Relaxed surfaces of Ni3Pd4 (C2/m)

Miller indices refer to the conventional cell with roughly a = 8.6 Å, b = 3.7 Å, c = 6.0 Å, beta = 97.7°. A slab's termination, or an adsorbate's site, needn't be the most stable one. Unless it was free, the lattice is the bulk crystal's, which may come from another functional.

A (112) slab (12 Ni and 16 Pd atoms, net moment 15.1 μB), relaxed in RPBE:
28
Lattice="4.7225 0 0 2.2549 9.3974 0 0 0 20.9471" pbc="T T F"
Pd 3.902 1.287 7.132
Pd 1.437 5.396 7.131
Pd 3.775 9.294 7.114
Pd 3.802 4.044 7.156
Ni 1.507 2.702 7.286
Ni 3.855 6.686 7.283
Ni 6.194 8.027 7.274
Ni 4.721 0.01 9.357
Pd 2.283 1.385 9.398
Pd 4.65 2.714 9.404
Ni 2.319 4.036 9.358
Ni 4.684 5.357 9.364
Pd 2.29 6.664 9.367
Pd 4.672 8.022 9.375
Pd 5.553 4.033 11.543
Pd 3.198 5.362 11.549
Pd 3.191 0.083 11.58
Ni 0.797 1.39 11.584
Ni 3.161 2.712 11.589
Ni 5.481 6.737 11.59
Pd 3.063 8.123 11.573
Ni 1.625 0.061 13.664
Ni 3.973 4.045 13.661
Ni 6.264 8.117 13.673
Pd 4.043 1.352 13.816
Pd 1.679 2.703 13.791
Pd 1.579 5.461 13.815
Pd 3.96 6.851 13.833

A (112) slab with O added as an adsorbate (24 Ni, 1 O and 32 Pd atoms, net moment 30 μB), relaxed in RPBE with the first 28 atoms held:
57
Lattice="9.4449 0 0 2.2549 9.3974 0 0 0 20.9471" pbc="T T F"
Pd 3.902 1.287 5.882
Pd 8.624 1.287 5.882
Pd 3.802 4.044 5.906
Pd 8.524 4.044 5.906
Pd 1.437 5.396 5.881
Pd 6.159 5.396 5.881
Pd 3.775 9.294 5.864
Pd 8.497 9.294 5.864
Ni 1.507 2.702 6.036
Ni 6.229 2.702 6.036
Ni 3.855 6.686 6.033
Ni 8.577 6.686 6.033
Ni 6.194 8.027 6.024
Ni 10.917 8.027 6.024
Ni 4.721 0.01 8.107
Ni 9.444 0.01 8.107
Pd 2.283 1.385 8.148
Pd 7.005 1.385 8.148
Ni 2.319 4.036 8.108
Ni 7.042 4.036 8.108
Ni 4.684 5.357 8.114
Ni 9.406 5.357 8.114
Pd 2.29 6.664 8.117
Pd 7.012 6.664 8.117
Pd 4.672 8.022 8.125
Pd 9.395 8.022 8.125
Pd 4.65 2.714 8.154
Pd 9.372 2.714 8.154
Pd 3.186 0.077 10.336
Pd 7.909 0.073 10.321
Ni 0.803 1.373 10.346
Ni 5.516 1.379 10.322
Ni 3.162 2.711 10.334
Ni 7.893 2.696 10.339
Pd 5.553 4.022 10.292
Pd 10.283 4.026 10.283
Pd 7.923 5.35 10.29
Pd 3.202 5.37 10.309
Ni 5.486 6.725 10.331
Ni 10.2 6.732 10.338
Pd 3.07 8.124 10.348
Pd 7.772 8.109 10.344
Ni 6.356 0.041 12.415
Ni 3.968 4.046 12.406
Ni 8.698 4.015 12.403
Ni 10.916 8.09 12.405
Pd 4.079 1.416 12.54
Pd 1.667 2.696 12.529
Pd 6.433 2.679 12.536
Ni 6.314 8.133 12.527
Ni 1.643 0.054 12.556
Pd 8.78 1.318 12.558
Pd 1.555 5.431 12.559
Pd 6.327 5.4 12.559
Pd 3.921 6.745 12.639
Pd 8.669 6.82 12.582
O 4.873 8.334 13.618

A (112) slab with O added as an adsorbate (24 Ni, 1 O and 32 Pd atoms, net moment 30 μB), relaxed in RPBE with the first 28 atoms held:
57
Lattice="9.4449 0 0 2.2549 9.3974 0 0 0 20.9471" pbc="T T F"
Pd 3.902 1.287 5.882
Pd 8.624 1.287 5.882
Pd 3.802 4.044 5.906
Pd 8.524 4.044 5.906
Pd 1.437 5.396 5.881
Pd 6.159 5.396 5.881
Pd 3.775 9.294 5.864
Pd 8.497 9.294 5.864
Ni 1.507 2.702 6.036
Ni 6.229 2.702 6.036
Ni 3.855 6.686 6.033
Ni 8.577 6.686 6.033
Ni 6.194 8.027 6.024
Ni 10.917 8.027 6.024
Ni 4.721 0.01 8.107
Ni 9.444 0.01 8.107
Pd 2.283 1.385 8.148
Pd 7.005 1.385 8.148
Ni 2.319 4.036 8.108
Ni 7.042 4.036 8.108
Ni 4.684 5.357 8.114
Ni 9.406 5.357 8.114
Pd 2.29 6.664 8.117
Pd 7.012 6.664 8.117
Pd 4.672 8.022 8.125
Pd 9.395 8.022 8.125
Pd 4.65 2.714 8.154
Pd 9.372 2.714 8.154
Pd 7.913 0.07 10.338
Ni 0.795 1.381 10.332
Ni 5.511 1.389 10.332
Ni 3.165 2.712 10.338
Ni 7.881 2.709 10.335
Pd 5.552 4.037 10.283
Pd 10.274 4.028 10.285
Pd 3.199 5.367 10.309
Pd 7.922 5.366 10.293
Ni 10.206 6.741 10.348
Pd 3.06 8.115 10.329
Pd 7.779 8.128 10.31
Pd 3.17 0.085 10.351
Ni 5.471 6.74 10.35
Ni 6.331 0.06 12.412
Ni 3.981 4.041 12.411
Ni 8.685 4.054 12.406
Ni 6.301 8.103 12.41
Ni 1.669 0.059 12.53
Pd 8.738 1.422 12.544
Pd 1.694 2.703 12.53
Pd 6.38 2.712 12.539
Ni 10.925 8.136 12.528
Pd 4.044 1.349 12.571
Pd 1.546 5.423 12.554
Pd 6.302 5.444 12.555
Pd 8.665 6.843 12.573
Pd 3.981 6.776 12.681
O 2.914 8.403 13.607

A (31-1) slab (15 Ni and 20 Pd atoms, net moment 20.8 μB), relaxed in r2SCAN:
35
Lattice="7.0127 0 0 -3.3969 6.1401 0 0 0 23.0257" pbc="T T F"
Pd 2.34 0.97 7.085
Pd 4.926 1.804 7.162
Pd -1.533 4.398 7.184
Pd 1.053 5.254 7.18
Ni 6.928 0.04 7.272
Ni 0.463 2.71 7.261
Ni 3.014 3.572 7.259
Ni 3.984 0.64 9.282
Pd -0.541 1.549 9.343
Pd 1.996 2.429 9.315
Ni 4.544 3.301 9.328
Ni 0.045 4.159 9.321
Pd 2.555 5.008 9.403
Pd -1.893 5.89 9.402
Pd 3.56 2.138 11.412
Ni 1.067 1.238 11.513
Pd -0.945 3.039 11.506
Ni 1.606 3.865 11.526
Ni 4.144 4.75 11.499
Pd -0.317 5.576 11.52
Pd 5.587 0.337 11.614
Pd 0.631 2.726 13.624
Pd 3.196 3.607 13.623
Pd 0.139 0.047 13.71
Pd 2.676 0.926 13.682
Ni 5.163 1.835 13.743
Ni -1.307 4.456 13.704
Ni 1.207 5.315 13.698
Ni 2.22 2.435 15.754
Pd 4.698 3.361 15.846
Pd 0.271 4.218 15.842
Ni 2.736 5.043 15.767
Ni -1.725 5.906 15.765
Pd 4.222 0.672 15.863
Pd -0.206 1.506 15.941

A (112) slab (15 Ni and 20 Pd atoms, net moment 20.7 μB), relaxed in r2SCAN:
35
Lattice="4.6241 0 0 2.3622 9.2387 0 0 0 23.0511" pbc="T T F"
Pd 3.827 1.278 7.141
Pd 1.481 5.338 7.15
Pd 3.835 9.133 7.147
Pd 3.788 3.996 7.18
Ni 1.527 2.654 7.266
Ni 3.873 6.579 7.268
Ni 6.205 7.919 7.271
Ni 4.618 0.003 9.322
Ni 2.348 3.966 9.32
Ni 4.688 5.268 9.325
Pd 2.279 1.349 9.381
Pd 4.606 2.659 9.368
Pd 2.365 6.555 9.353
Pd 4.697 7.885 9.372
Ni 0.81 1.349 11.521
Ni 3.171 2.641 11.53
Pd 5.525 3.935 11.467
Pd 3.25 5.243 11.492
Ni 5.484 6.614 11.526
Pd 3.08 0.055 11.584
Pd 3.093 7.986 11.559
Ni 1.633 0.024 13.731
Pd 3.999 1.331 13.683
Pd 1.702 2.641 13.67
Ni 3.986 3.987 13.729
Pd 1.646 5.344 13.679
Pd 3.978 6.673 13.699
Ni 6.279 7.96 13.726
Ni 2.454 1.336 15.786
Ni 4.763 5.31 15.78
Ni 2.47 6.649 15.783
Pd 4.778 2.712 15.91
Pd 2.508 4.095 15.904
Pd 4.862 7.891 15.901
Pd 2.555 9.232 15.872

A (401) slab (18 Ni and 24 Pd atoms, net moment 24.4 μB), relaxed in r2SCAN:
42
Lattice="3.728 0 0 -1.864 13.0834 0 0 0 23.8756" pbc="T T F"
Pd 3.707 0.052 7.128
Pd 0.004 3.56 7.098
Pd 1.902 5.674 7.132
Pd 1.869 9.309 7.101
Ni 0.017 11.185 7.314
Ni 1.84 1.838 7.362
Ni -0.001 7.475 7.352
Pd 1.859 3.703 9.027
Ni -0.001 5.569 9.029
Pd 1.834 11.133 9.038
Pd 1.871 0.029 9.114
Ni 0.013 1.859 9.117
Pd 1.904 7.51 9.072
Ni 0.005 9.33 9.067
Pd 1.891 1.919 10.993
Ni -0.001 3.732 10.959
Pd 1.839 5.53 10.951
Pd 0.027 7.524 11.015
Ni 1.863 9.331 10.989
Pd -0.02 11.149 10.976
Ni 1.863 13.069 10.987
Pd 0.025 1.923 12.925
Ni 1.865 3.721 12.917
Pd -0.027 5.535 12.883
Ni 1.865 7.468 12.888
Pd 0.02 9.388 12.9
Ni 1.865 11.206 12.887
Pd -0.027 13.013 12.861
Ni 1.865 1.885 14.846
Pd 0.005 3.75 14.848
Ni 1.851 5.595 14.759
Pd -0.007 7.424 14.762
Pd 1.894 9.404 14.838
Ni -0.005 11.207 14.808
Pd 1.824 13.027 14.803
Ni 0.024 5.616 16.514
Ni 0.001 13.062 16.524
Ni -0.017 9.352 16.561
Pd -0.038 1.78 16.743
Pd 1.885 7.402 16.747
Pd 1.86 3.894 16.778
Pd 1.859 11.228 16.775

A (111) slab (12 Ni and 16 Pd atoms, net moment 16.7 μB), relaxed in r2SCAN:
28
Lattice="4.6241 0 0 0.8594 6.9643 0 0 0 25.4495" pbc="T T F"
Ni 3.844 5.494 7.435
Pd 1.437 4.36 7.619
Pd 3.747 3.081 7.983
Ni 1.496 1.892 8.453
Pd 3.811 0.556 8.693
Pd 2.313 6.319 9.197
Ni 4.662 5.029 9.658
Ni 2.329 3.78 10.016
Pd 4.599 2.534 10.482
Pd 2.27 1.291 10.894
Ni 5.47 6.962 11.276
Pd 3.211 5.667 11.673
Pd 0.881 4.417 12.082
Ni 3.15 3.203 12.52
Ni 0.83 1.951 12.93
Pd 3.1 0.737 13.368
Pd 1.63 6.451 13.776
Ni 3.994 5.156 14.174
Pd 1.711 3.863 14.556
Pd 4.006 2.62 14.968
Ni 1.652 1.374 15.434
Ni 3.943 0.125 15.791
Pd 2.528 5.799 16.253
Pd 4.794 4.599 16.756
Ni 2.485 3.262 16.997
Pd 4.858 2.074 17.467
Pd 2.544 0.794 17.83
Ni 0.996 6.624 18.014

A (010) slab (18 Ni and 24 Pd atoms, net moment 24.6 μB), relaxed in r2SCAN:
42
Lattice="5.9449 0 0 1.0008 8.4042 0 0 0 23.5999" pbc="T T F"
Pd 1.23 2.361 7.107
Pd 4.642 3.555 7.146
Pd 2.304 4.85 7.146
Pd 5.716 6.044 7.107
Ni 0 0 7.304
Ni 3.584 1.161 7.297
Ni 3.361 7.244 7.297
Ni 0.5 4.202 8.946
Pd 5.284 1.782 9.002
Ni 2.917 3.045 8.971
Ni 4.028 5.359 8.971
Pd 1.661 6.622 9.002
Pd 1.804 0.628 9.067
Pd 5.142 7.776 9.067
Ni 0 0 10.875
Ni 3.535 1.21 10.875
Pd 1.198 2.467 10.873
Pd 4.642 3.573 10.879
Pd 2.304 4.831 10.879
Pd 5.748 5.937 10.873
Ni 3.411 7.194 10.875
Pd 1.803 0.629 12.721
Pd 5.247 1.735 12.727
Ni 2.91 2.992 12.725
Ni 0.5 4.202 12.725
Ni 4.035 5.412 12.725
Pd 1.698 6.669 12.727
Pd 5.142 7.775 12.721
Pd 4.642 3.574 14.533
Pd 2.304 4.83 14.533
Ni 3.528 1.157 14.629
Pd 1.161 2.42 14.598
Pd 5.785 5.984 14.598
Ni 3.418 7.247 14.629
Ni 0 0 14.654
Ni 2.861 3.042 16.303
Ni 0.5 4.202 16.296
Ni 4.085 5.363 16.303
Pd 1.804 0.647 16.454
Pd 5.215 1.841 16.493
Pd 1.73 6.563 16.493
Pd 5.142 7.757 16.454

A (20-3) slab (18 Ni and 24 Pd atoms, net moment 24.4 μB), relaxed in r2SCAN:
42
Lattice="3.728 0 0 1.864 13.3666 0 0 0 23.7444" pbc="T T F"
Pd 1.904 1.945 7.112
Pd 3.75 4.032 7.088
Pd 3.784 7.665 7.2
Pd 1.927 9.665 7.182
Ni 3.686 0.077 7.312
Ni 1.872 5.834 7.333
Ni 3.792 11.573 7.323
Pd 1.882 0.137 9.028
Ni 3.718 2.033 8.995
Ni 1.873 7.781 9.006
Ni 3.745 9.641 9.019
Pd 1.874 11.544 9.036
Pd 1.889 3.868 9.096
Pd 3.772 5.817 9.119
Ni 3.731 3.91 10.922
Ni 1.883 5.837 10.921
Pd 3.713 7.753 10.866
Pd 1.848 9.672 10.878
Pd 0.021 0.071 11.022
Pd 1.861 2.005 10.985
Ni 3.736 11.553 10.955
Pd 3.707 5.858 12.722
Ni 1.845 0.092 12.823
Ni 3.725 2.019 12.822
Pd 1.867 3.924 12.76
Ni 1.856 7.743 12.789
Pd 3.744 9.623 12.866
Pd 1.879 11.543 12.878
Pd 3.684 0.112 14.625
Pd 1.839 2.061 14.648
Ni 3.738 3.896 14.749
Pd 1.846 5.792 14.716
Pd 3.718 7.752 14.708
Ni 1.847 9.655 14.726
Ni 3.719 11.514 14.738
Ni 1.856 0.095 16.411
Ni 3.77 5.853 16.433
Ni 1.8 7.723 16.422
Pd 1.808 11.631 16.544
Pd 1.824 3.984 16.633
Pd 3.665 9.631 16.562
Pd 3.706 1.897 16.656

A (10-1) slab (15 Ni and 20 Pd atoms, net moment 19.7 μB), relaxed in r2SCAN:
35
Lattice="3.728 0 0 0 9.7507 0 0 0 26.6891" pbc="T T F"
Ni 0 2.137 7.364
Pd 1.864 0.38 7.535
Pd 0 8.186 7.907
Pd 0 4.631 8.449
Ni 1.864 6.472 8.389
Pd 1.864 2.701 8.867
Ni 0 0.758 9.287
Ni 1.864 8.594 9.684
Pd 0 6.761 10.164
Pd 1.864 4.848 10.482
Ni 0 3.011 10.747
Pd 1.864 1.149 11.06
Pd 0 9.026 11.467
Ni 1.864 7.163 11.895
Ni 0 5.228 12.257
Pd 1.864 3.384 12.687
Pd 0 1.517 13.018
Ni 1.864 9.397 13.345
Pd 0 7.526 13.671
Pd 1.864 5.659 14.002
Ni 0 3.815 14.432
Ni 1.864 1.88 14.794
Pd 0 0.017 15.222
Pd 1.864 7.894 15.629
Ni 0 6.032 15.942
Pd 1.864 4.195 16.208
Pd 0 2.282 16.525
Ni 1.864 0.449 17.006
Ni 0 8.285 17.403
Pd 1.864 6.343 17.822
Pd 0 4.412 18.24
Ni 1.864 2.571 18.3
Pd 0 0.857 18.782
Pd 1.864 8.663 19.154
Ni 0 6.906 19.325

A (110) slab (24 Ni and 32 Pd atoms, net moment 32.7 μB), relaxed in r2SCAN:
56
Lattice="4.6241 0 0 -1.2866 11.82 0 0 0 27.911" pbc="T T F"
Ni 0.051 0.148 7.387
Ni 0.735 2.483 7.83
Ni 0.168 8.475 7.868
Pd 1.016 10.929 8.039
Pd 1.656 4.91 8.165
Pd 3.018 1.695 8.468
Pd 2.423 7.577 8.573
Pd 3.934 4.107 9.117
Pd 3.301 10.035 9.107
Pd 0.108 6.659 9.525
Pd 0.742 0.775 9.636
Ni 1.643 3.248 10.094
Ni 1.039 9.17 10.068
Ni 2.443 5.751 10.518
Ni 1.814 11.67 10.54
Ni 3.92 2.353 11.021
Ni 3.294 8.259 11.008
Pd 0.189 4.818 11.563
Pd -0.41 10.705 11.553
Pd 1.618 1.498 12.021
Pd 0.947 7.411 11.989
Pd 2.489 3.919 12.509
Pd 1.873 9.828 12.514
Pd 3.237 6.526 12.933
Pd 3.918 0.591 12.967
Ni 0.142 3.08 13.458
Ni -0.475 8.972 13.48
Ni 0.951 5.606 13.947
Ni 0.356 11.47 13.964
Ni 1.782 8.104 14.431
Ni 2.452 2.176 14.453
Pd 3.3 4.665 14.944
Pd 2.695 10.55 14.978
Pd 0.105 1.337 15.402
Pd -0.566 7.248 15.397
Pd 0.976 3.758 15.89
Pd 0.36 9.665 15.922
Pd 2.405 0.438 16.348
Pd 1.717 6.371 16.358
Ni 3.298 2.902 16.89
Ni 2.637 8.817 16.903
Ni -0.507 5.406 17.371
Ni -1.135 11.325 17.393
Ni 0.951 2.008 17.817
Ni 0.268 7.906 17.843
Pd 1.852 4.481 18.275
Pd 1.2 10.417 18.386
Pd 3.284 1.148 18.794
Pd 2.631 7.041 18.804
Pd 3.508 9.499 19.338
Pd 4.2 3.561 19.443
Pd 0.938 0.345 19.746
Pd 0.291 6.146 19.872
Ni 1.139 8.6 20.043
Ni 1.859 2.772 20.081
Ni 2.543 5.107 20.524

A (001) slab (12 Ni and 16 Pd atoms, net moment 16.1 μB), relaxed in r2SCAN:
28
Lattice="4.6241 0 0 -1.6186 6.8234 0 0 0 26.0864" pbc="T T F"
Ni -1.562 6.791 7.523
Pd -0.871 4.431 8.043
Pd 2.32 0.992 8.06
Pd 0.031 2.085 8.84
Pd 1.449 5.345 8.815
Ni 2.368 3.023 9.691
Ni -0.773 6.43 9.687
Ni 3.206 0.626 10.48
Ni 0.047 4.035 10.532
Pd 0.898 1.641 11.306
Pd 2.388 5.037 11.295
Pd 3.233 2.657 12.172
Pd 0.111 6.078 12.157
Ni 3.98 0.275 13.023
Ni 0.861 3.704 13.064
Pd 1.607 1.321 13.915
Pd 3.111 4.724 13.93
Pd 3.942 2.338 14.78
Pd 0.833 5.765 14.792
Ni 1.634 3.352 15.606
Ni -1.45 6.767 15.554
Ni 2.473 0.955 16.396
Ni -0.629 4.372 16.399
Pd 0.185 1.893 17.246
Pd 1.773 5.456 17.272
Pd 2.52 2.987 18.026
Pd -0.531 6.371 18.044
Ni 0.16 4.011 18.564

A (421) slab (24 Ni and 32 Pd atoms, net moment 32.7 μB), relaxed in r2SCAN:
56
Lattice="7.9167 0 0 -0.8855 8.8197 0 0 0 23.6506" pbc="T T F"
Pd 5.576 3.842 7.12
Pd 7.864 0.115 7.192
Pd 4.516 1.391 7.213
Pd 0.859 2.727 7.187
Ni 1.726 5.082 7.376
Ni 6.213 6.318 7.371
Ni 2.654 7.586 7.432
Pd 2.273 0.707 8.431
Ni 3.101 3.176 8.421
Pd 3.955 5.664 8.371
Pd 0.466 6.996 8.44
Ni 6.636 1.916 8.493
Ni -0.369 4.478 8.529
Pd 4.827 8.212 8.503
Pd 5.325 3.752 9.747
Ni 0.016 0.015 9.789
Ni 4.392 1.253 9.792
Pd 1.75 5.087 9.847
Ni 2.649 7.549 9.833
Pd 0.831 2.544 9.862
Pd 6.229 6.267 9.858
Pd 2.253 0.587 11.149
Pd 6.52 1.855 11.137
Pd 3.15 3.127 11.137
Ni 7.467 4.34 11.235
Ni 3.977 5.619 11.194
Ni 0.443 6.904 11.192
Pd 4.776 8.147 11.208
Ni 5.282 3.748 12.416
Pd -0.829 8.76 12.443
Ni 4.389 1.183 12.459
Ni 0.855 2.468 12.456
Pd 1.682 4.961 12.514
Pd 6.229 6.233 12.513
Pd 2.579 7.5 12.502
Ni 2.184 0.539 13.818
Pd 6.52 1.82 13.792
Pd 3.082 3 13.804
Pd 4.001 5.544 13.788
Pd 7.424 4.336 13.903
Ni 0.44 6.835 13.859
Ni 4.816 8.073 13.862
Ni 5.201 3.61 15.121
Pd 7.036 8.695 15.148
Pd 4.366 1.091 15.21
Ni 1.731 4.912 15.23
Ni 6.113 6.171 15.158
Pd 2.559 7.381 15.219
Pd 0.877 2.423 15.28
Ni 2.179 0.502 16.219
Ni 6.536 1.769 16.28
Ni 3.106 3.005 16.275
Pd 0.317 6.697 16.438
Pd 7.173 4.245 16.531
Pd 3.973 5.36 16.464
Pd 4.885 7.973 16.459
